Relaxed surfaces of CHf2S2 (P-3m1)

Miller indices refer to the conventional cell with roughly a = 3.4 Å, c = 8.7 Å. A slab's termination, or an adsorbate's site, needn't be the most stable one. Unless it was free, the lattice is the bulk crystal's, which may come from another functional.

A (0001) slab (1 C, 2 Hf and 2 S atoms), relaxed in r2SCAN:
5
Lattice="3.4412 0 0 -1.7206 2.9802 0 0 0 20.7017" pbc="T T F"
S 0 1.987 7.5
Hf 1.721 0.993 9.027
C 0 0 10.351
Hf 0 1.987 11.674
S 1.721 0.993 13.202

A (0001) slab with F added as an adsorbate (4 C, 1 F, 8 Hf and 8 S atoms), relaxed in r2SCAN with the first 12 atoms held:
21
Lattice="6.8824 0 0 -3.4412 5.9603 0 0 0 20.7017" pbc="T T F"
S 0 1.987 6.25
S 3.441 1.987 6.25
S -1.721 4.967 6.25
S 1.721 4.967 6.25
Hf 1.721 0.993 7.777
Hf 5.162 0.993 7.777
Hf 0 3.974 7.777
Hf 3.441 3.974 7.777
C 0 0 9.101
C 3.441 0 9.101
C -1.721 2.98 9.101
C 1.721 2.98 9.101
Hf -0.094 1.998 10.314
Hf -1.748 4.896 10.294
Hf 1.751 5.012 10.369
Hf 3.308 1.956 10.545
F 2.461 0.235 11.681
S 5.158 1.023 11.933
S 3.545 4.115 11.94
S 0.209 3.906 12.17
S 1.257 2.149 12.408

A (0001) slab with F added as an adsorbate (4 C, 1 F, 8 Hf and 8 S atoms), relaxed in r2SCAN with the first 12 atoms held:
21
Lattice="6.8824 0 0 -3.4412 5.9603 0 0 0 20.7017" pbc="T T F"
S 0 1.987 6.25
S 3.441 1.987 6.25
S -1.721 4.967 6.25
S 1.721 4.967 6.25
Hf 1.721 0.993 7.777
Hf 5.162 0.993 7.777
Hf 0 3.974 7.777
Hf 3.441 3.974 7.777
C 0 0 9.101
C 3.441 0 9.101
C -1.721 2.98 9.101
C 1.721 2.98 9.101
Hf -0.038 1.965 10.3
Hf -1.781 4.932 10.302
Hf 3.437 1.973 10.442
Hf 1.707 4.97 10.442
F -0.641 5.59 11.808
S 5.187 1.008 11.931
S 3.579 4.053 11.935
S 1.539 1.681 12.279
S 0.505 3.472 12.279

A (0001) slab (4 C, 8 Hf and 8 S atoms), relaxed in r2SCAN with the first 12 atoms held:
20
Lattice="6.8824 0 0 -3.4412 5.9603 0 0 0 20.7017" pbc="T T F"
S 0 1.987 6.25
S 3.441 1.987 6.25
S -1.721 4.967 6.25
S 1.721 4.967 6.25
Hf 1.721 0.993 7.777
Hf 5.162 0.993 7.777
Hf 0 3.974 7.777
Hf 3.441 3.974 7.777
C 0 0 9.101
C 3.441 0 9.101
C -1.721 2.98 9.101
C 1.721 2.98 9.101
Hf 0 1.986 10.425
Hf 3.442 1.986 10.424
Hf -1.72 4.967 10.424
Hf 1.722 4.966 10.424
S 5.162 0.993 11.949
S 0.001 3.972 11.949
S 3.441 3.972 11.949
S 1.721 0.991 11.95
